Relaxed structures from a DFT study of interstitial H in amorphous InGaZnO4 of low density (5.24 g/cm³)

They can include metastable forms and reference structures, such as a clean host or a free molecule. Learned potentials proposed many of the starting structures, and made any amorphous part.

A periodic cell (24 Ga, 1 H, 24 In, 96 O and 24 Zn atoms, charge +1), relaxed in r2SCAN:
169
Lattice="13.4327 0 0 0 13.4327 0 0 0 13.4327" pbc="T T T"
O 3.19 0.245 0.121
Zn 7.145 3.854 0.177
Zn 7.269 12.381 0.444
O 1.836 2.756 0.532
Ga 3.554 2.009 0.639
In 5.636 6.923 0.629
In 1.469 10.005 0.834
O 9.868 8.296 0.885
O 13.427 5.323 0.989
O 12.817 9.652 1.027
In 9.569 6.27 1.132
Ga 8.404 9.318 1.264
O 7.267 2.539 1.547
O 3.31 10.645 1.47
In 4.275 12.577 1.521
In 13.013 7.357 1.617
Ga 1.083 4.014 1.682
O 8.05 5.106 1.66
O 7.119 8.055 1.665
Zn 2.87 6.649 1.753
O 4.422 1.356 2.129
O 6.482 13 2.146
O 1.501 7.965 2.19
Ga 6.219 1.416 2.494
O 2.486 4.854 2.465
O 11.185 6.046 2.557
O 4.625 7.258 2.624
O 8.441 10.513 2.628
O 13.251 3.174 2.766
Zn 11.656 4.187 2.796
Ga 12.491 10.194 2.764
Ga 6.03 8.381 3.125
O 5.567 10.165 3.099
O 0.836 10.674 3.084
In 7.985 3.74 3.238
Ga 3.732 10.395 3.242
O 10.065 3.266 3.325
O 12.254 8.375 3.375
O 11.25 11.199 3.588
O 3.474 12.249 3.566
In 6.928 11.631 3.677
Zn 1.27 8.797 3.911
Ga 10.927 7.225 4.019
Zn 1.453 12.287 4.008
O 0.131 0.279 4.06
O 6.967 1.952 4.092
O 9.215 7.876 4.085
Ga 0.169 2.115 4.272
Zn 2.452 4.543 4.307
In 9.617 10.043 4.327
O 3.215 9.184 4.492
Zn 11.942 12.749 4.591
O 7.21 4.896 4.832
Ga 10.405 2.351 4.866
O 1.731 2.819 4.931
O 6.23 7.845 4.863
O 10.405 0.499 5.033
Zn 7.835 6.728 4.999
In 4.183 7.326 5.117
O 8.303 11.394 5.239
O 5.822 12.396 5.311
O 12.153 2.728 5.359
O 1.4 5.941 5.367
O 3.955 5.274 5.479
Zn 3.953 12.706 5.498
O 11.348 6.656 5.709
O 0.729 8.874 5.711
Ga 7.311 1.947 5.88
O 8.947 2.906 5.898
O 2.138 11.794 5.867
Zn 5.698 4.667 6.077
O 10.524 9.447 6.1
In 13.321 7.075 6.166
O 12.374 11.89 6.355
Zn 2.151 1.798 6.515
Ga 7.19 12.148 6.524
In 2.461 9.795 6.584
Ga 9.803 0.256 6.743
O 7.933 0.445 6.745
O 5.962 2.821 6.776
O 3.706 0.632 6.856
O 8.523 6.342 6.872
Zn 10.067 7.691 6.895
Zn 8.571 4.437 7.035
In 2.212 4.929 7.019
O 3.596 8.107 6.967
Ga 11.088 10.835 7.098
O 0.52 1.027 7.173
In 0.694 12.372 7.308
In 12.595 2.572 7.441
O 0.02 4.536 7.524
O 3.078 3.187 7.62
Ga 4.566 2.116 7.749
O 9.936 12.149 7.717
O 10.64 1.549 7.828
O 5.688 5.736 7.912
O 1.021 10.236 8.144
O 6.856 11.435 8.104
O 12.748 7.571 8.206
O 3.769 11.077 8.277
In 7.387 7.15 8.523
O 9.169 8.337 8.532
H 5.55 5.06 8.616
O 2.102 6.198 8.638
O 8.378 3.461 8.714
Zn 3.573 13.042 8.66
O 11.471 10.117 8.803
In 3.995 7.448 8.906
Ga 13.106 9.241 8.893
Zn 5.478 10.283 8.859
O 5.863 8.416 8.954
Ga 9.411 2.038 9.122
In 13.159 5.755 9.137
O 1.581 12.712 9.201
O 4.674 1.132 9.297
O 12.892 2.385 9.504
Zn 10.478 12.629 9.549
Ga 9.972 9.405 9.741
Zn 7.63 12.113 9.678
O 8.766 0.34 9.803
Zn 0.262 0.642 9.864
In 2.342 10.705 9.865
O 8.076 6.013 10.147
O 5.419 4.014 10.225
Zn 7.364 4.239 10.286
O 11.492 4.98 10.253
O 3.251 8.935 10.321
O 12.187 12.818 10.313
Zn 2.201 5.453 10.408
O 9.27 11.05 10.398
O 0.176 9.653 10.647
Ga 11.779 3.123 10.734
O 6.179 11.079 10.694
O 10.17 2.297 10.83
O 3.847 6.479 10.809
In 9.899 6.289 10.93
In 5.413 2.11 11.016
O 0.467 6.253 11.022
O 10.454 8.285 11.112
O 3.435 12.252 11.095
O 2.475 3.901 11.4
O 6.345 0.363 11.594
O 1.234 1.043 11.551
In 12.757 11.364 11.628
Ga 5.198 12.362 11.615
In 8.47 1.166 11.774
O 7.481 2.935 11.821
Zn 0.555 8.074 11.77
In 4.416 4.812 12.044
Ga 3.576 7.971 12.006
Ga 1.263 2.781 12.148
O 12.92 3.385 12.178
Ga 2.146 13.035 12.216
Zn 6.227 9.964 12.319
Ga 9.362 11.281 12.254
In 12.537 5.433 12.518
O 11.057 10.779 12.612
O 5.229 8.472 12.69
O 1.045 11.643 12.726
O 10.4 5.521 12.804
O 2.036 8.629 12.808
O 4.649 2.817 12.872
O 6.263 5.37 12.904
O 8.845 12.935 12.915
O 12.534 7.488 13.008
Zn 11.175 8.867 12.963
O 8.02 10.341 13.172
O 5.507 11.747 13.35
O 3.651 6.376 13.422

A periodic cell (24 Ga, 1 H, 24 In, 96 O and 24 Zn atoms, charge +1), relaxed in HSE06:
169
Lattice="13.4327 0 0 0 13.4327 0 0 0 13.4327" pbc="T T T"
O 3.156 0.239 0.177
Zn 7.165 3.846 0.167
O 1.842 2.774 0.544
Zn 7.282 12.358 0.478
In 5.626 6.929 0.608
Ga 3.551 2.004 0.651
In 1.49 10.009 0.839
O 9.84 8.268 0.858
O 0.002 5.341 0.987
O 12.856 9.67 1.021
In 9.601 6.249 1.108
Ga 8.397 9.299 1.271
O 3.315 10.652 1.488
In 4.277 12.579 1.534
O 7.256 2.528 1.55
O 8.117 5.058 1.614
In 13.034 7.378 1.601
Ga 1.072 4.021 1.694
Zn 2.88 6.638 1.748
O 7.118 8.042 1.662
O 4.439 1.348 2.128
O 1.507 7.962 2.186
O 6.484 12.98 2.171
Ga 6.229 1.401 2.505
O 2.458 4.868 2.483
O 4.643 7.25 2.547
O 11.175 6.039 2.556
O 8.445 10.501 2.626
Ga 12.506 10.2 2.749
O 13.235 3.175 2.759
Zn 11.633 4.176 2.799
Ga 6.01 8.355 3.107
O 5.571 10.145 3.11
O 0.844 10.676 3.095
In 7.993 3.725 3.207
O 10.058 3.243 3.338
O 12.251 8.376 3.339
Ga 3.744 10.391 3.253
O 11.261 11.196 3.573
O 3.484 12.242 3.572
In 6.928 11.601 3.685
Zn 1.287 8.81 3.897
O 0.128 0.285 4.04
Ga 10.936 7.23 4.002
Zn 1.458 12.298 4.002
O 6.986 1.941 4.09
O 9.232 7.888 4.102
Ga 0.162 2.119 4.266
Zn 2.439 4.577 4.329
In 9.631 10.053 4.314
O 3.231 9.17 4.499
Zn 11.941 12.754 4.586
O 7.193 4.898 4.749
O 6.218 7.831 4.848
Ga 10.408 2.357 4.889
O 1.734 2.82 4.887
Zn 7.834 6.713 4.982
O 10.413 0.508 5.054
In 4.208 7.365 5.213
O 8.309 11.381 5.229
O 5.83 12.347 5.32
O 12.157 2.729 5.373
O 1.356 5.916 5.43
O 3.944 5.326 5.489
Zn 3.97 12.703 5.499
O 11.362 6.684 5.697
O 0.729 8.876 5.694
Ga 7.328 1.948 5.872
O 8.947 2.921 5.911
O 2.14 11.794 5.876
Zn 5.7 4.656 6.014
O 10.527 9.472 6.085
In 13.312 7.106 6.17
O 12.395 11.887 6.356
Zn 2.166 1.814 6.47
Ga 7.208 12.138 6.519
In 2.418 9.808 6.578
O 7.94 0.438 6.731
O 5.965 2.815 6.745
Ga 9.808 0.266 6.758
O 3.714 0.644 6.834
O 8.526 6.335 6.857
Zn 10.031 7.719 6.854
O 3.575 8.167 7.011
O 0.532 1.034 7.111
Zn 8.592 4.435 7.084
In 2.19 4.932 7.058
Ga 11.102 10.843 7.093
In 0.702 12.399 7.3
In 12.611 2.549 7.455
O 3.093 3.2 7.573
O 0.039 4.489 7.599
Ga 4.57 2.125 7.722
O 9.971 12.163 7.723
O 10.636 1.568 7.827
O 5.784 5.702 7.846
O 6.889 11.431 8.102
O 12.787 7.58 8.212
O 1.025 10.244 8.164
O 3.789 11.113 8.303
In 7.378 7.142 8.512
O 9.125 8.362 8.498
H 5.584 5.06 8.555
Zn 3.57 13.076 8.647
O 8.39 3.446 8.742
O 2.115 6.21 8.652
O 11.456 10.094 8.787
Zn 5.502 10.287 8.846
In 3.946 7.509 8.949
O 5.841 8.399 8.926
Ga 13.104 9.256 8.912
Ga 9.432 2.034 9.146
In 13.14 5.765 9.14
O 1.575 12.727 9.189
O 4.661 1.169 9.28
O 12.862 2.323 9.514
Zn 10.485 12.601 9.571
Ga 9.95 9.392 9.717
Zn 7.629 12.115 9.689
O 8.787 0.336 9.816
Zn 0.241 0.605 9.937
In 2.365 10.743 9.851
O 8.085 6.012 10.131
O 5.415 4.02 10.245
O 11.482 4.963 10.22
Zn 7.356 4.238 10.289
O 3.212 8.963 10.348
Zn 2.191 5.486 10.435
O 9.267 11.03 10.411
O 12.181 12.774 10.379
Ga 11.785 3.118 10.735
O 0.134 9.657 10.668
O 6.169 11.082 10.701
O 3.844 6.5 10.813
O 10.177 2.295 10.851
In 9.903 6.252 10.908
In 5.4 2.118 11.006
O 0.439 6.26 11.018
O 10.43 8.248 11.066
O 3.422 12.265 11.127
O 2.465 3.918 11.404
O 6.338 0.369 11.532
O 1.24 1.047 11.589
Ga 5.195 12.372 11.611
In 12.746 11.336 11.697
In 8.46 1.158 11.769
O 7.485 2.92 11.823
Zn 0.545 8.087 11.777
In 4.406 4.81 12.043
Ga 3.565 7.97 12.03
Ga 1.274 2.79 12.163
O 12.933 3.404 12.164
Zn 6.217 9.979 12.331
Ga 9.351 11.274 12.263
Ga 2.138 13.036 12.257
In 12.552 5.438 12.528
O 11.032 10.743 12.629
O 5.222 8.48 12.686
O 4.611 2.795 12.847
O 10.427 5.522 12.777
O 2.026 8.63 12.82
O 1.036 11.648 12.757
O 6.23 5.353 12.929
Zn 11.12 8.817 12.911
O 8.831 12.932 12.905
O 12.523 7.491 13.014
O 8.011 10.345 13.192
O 5.505 11.783 13.35
O 3.638 6.379 13.398

A periodic cell (24 Ga, 24 In, 96 O and 24 Zn atoms), relaxed in r2SCAN:
168
Lattice="13.4327 0 0 0 13.4327 0 0 0 13.4327" pbc="T T T"
O 3.178 0.204 0.005
O 1.79 2.721 0.436
Ga 3.509 1.96 0.504
Zn 7.318 12.394 0.503
Zn 7.147 3.771 0.569
In 5.676 6.928 0.573
In 1.525 10.02 0.773
O 9.963 8.346 0.904
O 13.384 5.235 0.97
In 9.673 6.307 1.005
O 12.884 9.679 1.014
Ga 8.477 9.333 1.275
In 4.291 12.589 1.429
O 3.32 10.688 1.468
Ga 1.114 3.968 1.631
O 8.252 5.068 1.642
O 7.181 8.056 1.59
In 13.1 7.301 1.652
Zn 2.937 6.633 1.763
O 4.296 1.331 2.032
O 7.026 2.72 2.188
O 1.577 7.963 2.165
O 6.477 13.055 2.163
O 2.508 4.82 2.416
O 11.253 6.109 2.503
O 4.696 7.258 2.528
O 8.482 10.578 2.595
Zn 11.77 4.252 2.712
Ga 5.971 1.396 2.764
O 13.316 3.151 2.759
Ga 12.584 10.201 2.765
O 5.624 10.233 2.862
Ga 6.041 8.445 3.009
O 0.917 10.714 3.058
O 10.21 3.308 3.222
Ga 3.829 10.489 3.241
In 8.173 3.975 3.438
O 12.374 8.39 3.385
O 3.577 12.342 3.532
O 11.326 11.197 3.575
In 6.947 11.64 3.667
O 9.284 7.995 3.935
Zn 1.413 8.867 3.868
Ga 10.964 7.289 3.966
O 0.181 0.287 4.104
Zn 1.547 12.305 4.054
Ga 0.169 2.126 4.282
Zn 2.47 4.564 4.272
In 9.667 10.099 4.31
O 3.343 9.23 4.451
O 5.87 1.145 4.568
O 7.045 5.207 4.608
Zn 11.999 12.738 4.612
Ga 10.338 2.244 4.7
O 6.245 8.069 4.774
O 10.406 0.424 5.021
O 1.701 2.856 4.995
Zn 7.848 6.948 4.972
O 8.538 2.63 5.142
In 4.295 7.374 5.129
O 8.412 11.525 5.19
Zn 4.361 13.145 5.202
O 12.074 2.647 5.326
O 1.352 5.913 5.301
O 5.755 11.834 5.412
O 3.956 5.324 5.453
O 11.418 6.741 5.647
O 0.906 8.935 5.676
Ga 7.048 1.797 5.823
O 2.163 11.82 5.857
Zn 5.805 4.843 6.019
In 13.38 7.201 6.052
O 10.461 9.506 6.161
O 12.424 11.851 6.338
Ga 7.196 11.967 6.536
Zn 2.059 1.771 6.566
In 2.656 9.889 6.561
Ga 9.655 0.265 6.686
O 8.519 6.788 6.728
O 7.779 0.362 6.765
O 3.721 0.666 6.754
O 5.962 2.942 6.847
In 2.169 4.904 6.95
Zn 10.157 7.722 6.927
O 3.745 8.163 6.972
Ga 11.104 10.886 7.114
O 0.455 1.01 7.315
In 0.744 12.325 7.283
In 12.458 2.574 7.391
O 0.034 4.464 7.503
O 3.002 3.177 7.646
O 10.268 1.778 7.666
Ga 4.501 2.135 7.674
O 9.996 12.233 7.722
O 5.859 5.73 7.829
O 12.817 7.602 8.118
O 1.127 10.223 8.118
O 7.079 11.183 8.117
O 3.888 11.062 8.251
In 7.474 7.1 8.449
Zn 3.645 13.019 8.55
O 2.178 6.198 8.557
Zn 6.508 4.171 8.693
Ga 13.197 9.247 8.842
O 11.548 10.131 8.788
In 4.142 7.328 8.856
O 9.521 7.957 8.896
Zn 5.552 10.199 8.873
In 13.146 5.765 9.033
Ga 9.13 1.958 9.114
O 5.981 8.344 9.064
O 4.655 1.17 9.231
O 1.681 12.699 9.152
O 7.507 2.689 9.325
O 12.708 2.334 9.427
Zn 10.533 12.636 9.571
Zn 0.306 0.678 9.678
Zn 7.723 12.012 9.683
Ga 10.159 9.39 9.843
In 2.438 10.688 9.822
O 8.844 0.202 9.897
O 11.457 5.016 10.085
O 8.101 5.828 10.117
O 3.366 8.919 10.237
O 12.284 12.802 10.202
Zn 2.183 5.497 10.334
O 5.492 4.114 10.429
O 9.37 10.993 10.43
Ga 11.658 3.183 10.628
O 0.239 9.643 10.606
O 10.032 2.394 10.728
In 9.966 6.463 10.679
O 6.235 11.071 10.686
O 3.854 6.444 10.81
In 5.606 2.121 10.874
O 0.426 6.288 10.931
O 3.514 12.238 11.031
Zn 7.286 4.613 11.317
O 10.684 8.358 11.254
O 1.23 1.056 11.42
O 2.358 3.97 11.392
O 6.412 0.377 11.548
In 12.812 11.371 11.548
Ga 5.263 12.38 11.577
Zn 0.594 8.075 11.745
In 8.502 1.191 11.792
Ga 3.636 7.998 11.909
Ga 1.175 2.775 12.062
O 12.838 3.409 12.063
In 4.277 4.752 12.126
Ga 2.168 13.044 12.061
O 7.556 2.915 12.302
Zn 6.294 9.977 12.331
Ga 9.431 11.304 12.285
In 12.53 5.466 12.456
O 10.405 5.619 12.619
O 5.292 8.455 12.623
O 11.15 10.886 12.649
O 1.109 11.636 12.624
O 4.604 2.747 12.741
O 2.111 8.642 12.745
O 8.878 12.95 12.949
O 6.284 5.248 12.973
O 12.657 7.481 13.062
Zn 11.344 8.96 13.073
O 8.083 10.345 13.17
O 5.571 11.768 13.315
O 3.694 6.346 13.426

A periodic cell (24 Ga, 24 In, 96 O and 24 Zn atoms), relaxed in HSE06:
168
Lattice="13.4327 0 0 0 13.4327 0 0 0 13.4327" pbc="T T T"
O 3.151 0.199 0.043
O 1.805 2.738 0.437
Ga 3.512 1.957 0.502
In 5.674 6.928 0.541
Zn 7.322 12.391 0.518
Zn 7.186 3.776 0.57
In 1.538 10.018 0.774
O 9.943 8.323 0.894
O 13.399 5.238 0.963
In 9.701 6.292 1.004
O 12.907 9.697 0.995
Ga 8.469 9.317 1.274
In 4.288 12.59 1.436
O 3.312 10.7 1.485
Ga 1.112 3.966 1.641
O 8.299 5.052 1.643
In 13.118 7.293 1.647
O 7.17 8.052 1.578
Zn 2.946 6.618 1.748
O 4.333 1.327 2.008
O 7.05 2.713 2.188
O 1.577 7.947 2.164
O 6.488 13.04 2.181
O 2.487 4.827 2.436
O 11.264 6.1 2.506
O 4.707 7.248 2.452
O 8.487 10.56 2.592
O 13.304 3.141 2.745
Zn 11.757 4.234 2.715
Ga 12.59 10.201 2.741
Ga 5.998 1.389 2.754
O 5.619 10.218 2.874
Ga 6.015 8.423 2.985
O 0.916 10.707 3.061
O 10.208 3.286 3.228
O 12.376 8.388 3.348
Ga 3.833 10.494 3.253
In 8.186 3.961 3.434
O 3.582 12.346 3.534
O 11.33 11.183 3.56
In 6.957 11.608 3.66
O 9.308 8 3.941
Zn 1.416 8.873 3.857
Ga 10.982 7.292 3.958
Zn 1.542 12.307 4.048
O 0.168 0.283 4.078
Ga 0.162 2.117 4.267
Zn 2.469 4.577 4.295
In 9.679 10.096 4.3
O 3.346 9.225 4.452
O 5.883 1.174 4.558
O 7.075 5.19 4.601
Zn 11.991 12.73 4.605
Ga 10.345 2.242 4.714
O 6.227 8.043 4.746
O 1.709 2.835 4.943
O 10.413 0.427 5.037
Zn 7.848 6.944 4.964
O 8.55 2.632 5.148
In 4.305 7.413 5.203
O 8.411 11.497 5.176
Zn 4.41 13.184 5.167
O 12.081 2.647 5.335
O 1.32 5.873 5.359
O 5.778 11.852 5.393
O 3.957 5.375 5.462
O 11.43 6.764 5.645
O 0.911 8.904 5.671
Ga 7.064 1.801 5.82
O 2.125 11.807 5.861
Zn 5.813 4.847 6.004
In 13.38 7.195 6.074
O 10.46 9.525 6.154
O 12.423 11.852 6.346
Zn 2.068 1.779 6.523
Ga 7.214 11.969 6.518
In 2.608 9.896 6.559
Ga 9.668 0.276 6.701
O 7.794 0.358 6.745
O 3.728 0.672 6.725
O 8.497 6.829 6.728
O 5.97 2.934 6.84
Zn 10.134 7.746 6.913
In 2.17 4.918 6.992
O 3.736 8.221 7.005
Ga 11.103 10.89 7.118
O 0.461 1.019 7.261
In 0.731 12.348 7.28
In 12.48 2.566 7.395
Ga 4.5 2.137 7.645
O 3.011 3.181 7.599
O 0.048 4.446 7.57
O 10.267 1.787 7.673
O 10.015 12.245 7.731
O 5.898 5.718 7.812
O 12.852 7.601 8.134
O 1.122 10.229 8.142
O 7.084 11.202 8.104
O 3.893 11.086 8.259
In 7.467 7.09 8.457
Zn 3.635 13.039 8.513
O 2.217 6.215 8.568
Zn 6.519 4.162 8.685
O 11.534 10.111 8.781
Zn 5.567 10.209 8.849
In 4.113 7.38 8.886
O 9.508 7.954 8.902
Ga 13.192 9.255 8.864
In 13.1 5.769 9.048
O 5.97 8.343 9.036
Ga 9.143 1.96 9.127
O 1.671 12.712 9.137
O 4.64 1.19 9.209
O 7.525 2.695 9.335
O 12.682 2.291 9.425
Zn 10.535 12.625 9.588
Zn 0.287 0.653 9.737
Zn 7.728 12.008 9.682
Ga 10.151 9.378 9.846
In 2.461 10.717 9.804
O 8.849 0.203 9.905
O 11.429 5.004 10.071
O 8.096 5.841 10.135
O 3.335 8.938 10.258
O 12.278 12.772 10.25
O 5.496 4.105 10.429
Zn 2.174 5.531 10.353
O 9.368 10.982 10.442
Ga 11.659 3.176 10.626
O 0.192 9.636 10.631
O 10.041 2.381 10.74
In 9.956 6.453 10.687
O 6.228 11.081 10.688
O 3.857 6.462 10.811
In 5.575 2.119 10.855
O 0.4 6.283 10.928
O 3.498 12.243 11.057
Zn 7.278 4.596 11.316
O 10.662 8.339 11.252
O 1.236 1.061 11.448
O 2.359 3.98 11.38
O 6.392 0.39 11.518
In 12.803 11.353 11.595
Ga 5.257 12.386 11.574
In 8.487 1.19 11.784
Zn 0.582 8.078 11.757
Ga 3.629 7.999 11.924
O 12.852 3.422 12.043
Ga 1.189 2.788 12.067
In 4.279 4.75 12.112
Ga 2.158 13.042 12.093
O 7.575 2.908 12.312
Zn 6.289 9.989 12.333
Ga 9.422 11.303 12.294
In 12.535 5.463 12.471
O 10.425 5.617 12.62
O 5.288 8.462 12.614
O 1.097 11.64 12.645
O 4.571 2.736 12.706
O 11.131 10.871 12.662
O 2.103 8.635 12.757
O 8.863 12.953 12.935
O 6.278 5.238 12.98
O 12.651 7.474 13.077
Zn 11.325 8.939 13.072
O 8.077 10.347 13.181
O 5.566 11.796 13.315
O 3.692 6.338 13.398

A periodic cell (24 Ga, 24 In, 96 O and 24 Zn atoms), relaxed in r2SCAN:
168
Lattice="13.4327 0 0 0 13.4327 0 0 0 13.4327" pbc="T T T"
O 3.179 0.25 0.185
Zn 7.148 3.854 0.15
Zn 7.263 12.394 0.44
O 1.814 2.762 0.569
In 5.699 6.924 0.568
Ga 3.536 2.02 0.697
O 9.875 8.313 0.87
In 1.511 10.011 0.884
O 13.418 5.357 0.978
In 9.553 6.297 1.114
O 12.878 9.665 1.086
Ga 8.418 9.342 1.273
O 7.258 2.542 1.54
O 3.336 10.647 1.537
O 8.057 5.094 1.607
In 13.046 7.405 1.602
In 4.292 12.573 1.561
Ga 1.067 4.051 1.697
O 7.165 8.069 1.664
Zn 2.937 6.649 1.75
O 4.421 1.364 2.176
O 1.551 7.949 2.205
O 6.494 13.011 2.158
O 4.71 7.231 2.43
Ga 6.223 1.425 2.511
O 2.491 4.866 2.452
O 11.156 6.048 2.539
O 8.497 10.568 2.61
O 13.241 3.206 2.781
Zn 11.641 4.204 2.802
Ga 12.577 10.176 2.843
Ga 5.978 8.364 3.085
O 5.59 10.175 3.075
In 7.978 3.757 3.214
O 0.914 10.667 3.151
O 10.055 3.264 3.319
Ga 3.761 10.41 3.323
O 12.285 8.353 3.388
O 11.316 11.204 3.616
O 3.498 12.275 3.607
In 6.952 11.62 3.676
Zn 1.447 8.725 3.938
Ga 10.94 7.223 4.001
Zn 1.47 12.325 4.026
O 0.144 0.318 4.052
O 6.974 1.965 4.105
O 9.244 7.906 4.069
Ga 0.184 2.158 4.298
Zn 2.468 4.662 4.306
In 9.654 10.064 4.313
O 3.332 9.19 4.596
Zn 11.966 12.782 4.604
O 7.183 4.922 4.762
O 6.332 7.922 4.822
Ga 10.404 2.368 4.869
O 1.747 2.881 4.931
O 10.408 0.514 5.042
Zn 7.879 6.718 4.969
O 8.333 11.407 5.243
O 5.835 12.374 5.312
O 12.147 2.744 5.37
O 1.292 5.909 5.39
O 3.904 5.302 5.52
Zn 3.981 12.765 5.52
O 11.354 6.668 5.697
In 4.553 7.32 5.703
O 0.737 8.927 5.673
Ga 7.31 1.993 5.896
O 8.954 2.932 5.909
O 2.141 11.88 5.9
Zn 5.717 4.718 6.109
In 13.307 7.152 6.149
O 10.573 9.47 6.084
O 12.369 11.943 6.388
Zn 2.195 1.836 6.493
Ga 7.207 12.161 6.522
In 2.421 9.879 6.56
Ga 9.799 0.276 6.75
O 7.928 0.47 6.745
O 5.976 2.881 6.81
O 8.607 6.327 6.824
O 3.754 0.691 6.874
Zn 10.077 7.716 6.865
In 2.17 4.923 7.02
O 0.541 1.066 7.103
Zn 8.636 4.452 7.082
Ga 11.088 10.862 7.101
O 3.515 8.278 7.171
In 0.689 12.433 7.34
O 5.647 6.298 7.375
In 12.597 2.564 7.46
O 0.001 4.5 7.576
O 3.061 3.203 7.67
O 9.928 12.169 7.728
O 10.633 1.558 7.846
Ga 4.581 2.191 7.812
O 6.867 11.44 8.099
O 12.74 7.614 8.2
O 0.999 10.295 8.159
O 3.78 11.157 8.326
In 7.324 7.212 8.382
O 9.1 8.419 8.433
O 2.057 6.194 8.644
O 8.368 3.45 8.722
Zn 3.587 13.099 8.675
O 11.445 10.132 8.808
Ga 13.094 9.28 8.906
Zn 5.467 10.324 8.885
In 4.048 7.473 8.992
Ga 9.405 2.038 9.148
In 13.171 5.795 9.128
O 5.894 8.49 9.132
O 1.581 12.762 9.231
O 4.706 1.152 9.329
O 12.879 2.336 9.528
Zn 10.479 12.613 9.568
Ga 9.92 9.401 9.697
Zn 7.633 12.12 9.674
O 8.761 0.341 9.827
In 2.352 10.735 9.875
Zn 0.241 0.621 9.951
O 8.032 6.013 9.993
Zn 7.244 4.274 10.203
O 11.486 4.979 10.23
O 5.342 3.977 10.26
Zn 2.194 5.427 10.39
O 3.213 8.956 10.378
O 9.259 11.047 10.401
O 12.17 12.794 10.38
Ga 11.781 3.132 10.733
O 0.158 9.661 10.664
O 6.183 11.134 10.709
O 10.173 2.303 10.848
O 3.822 6.475 10.813
In 9.826 6.226 10.863
O 0.46 6.265 11.029
O 10.383 8.234 11.038
In 5.411 2.107 11.084
O 3.424 12.275 11.146
O 2.446 3.899 11.423
O 1.206 1.042 11.626
O 6.335 0.377 11.702
In 12.756 11.341 11.696
Ga 5.186 12.375 11.66
In 8.468 1.179 11.796
O 7.479 2.947 11.79
Zn 0.576 8.085 11.772
Ga 3.562 7.96 12.042
In 4.393 4.807 12.056
Ga 1.241 2.792 12.19
O 12.9 3.408 12.191
Zn 6.238 9.961 12.288
Ga 9.357 11.281 12.256
Ga 2.139 13.043 12.276
In 12.513 5.466 12.507
O 11.037 10.727 12.62
O 5.238 8.477 12.659
O 6.289 5.369 12.832
O 10.373 5.559 12.764
O 1.046 11.645 12.776
O 4.631 2.829 12.932
O 2.028 8.624 12.853
Zn 11.097 8.799 12.861
O 8.858 12.939 12.923
O 12.525 7.522 12.998
O 8.016 10.346 13.166
O 3.655 6.372 13.384
O 5.501 11.733 13.38
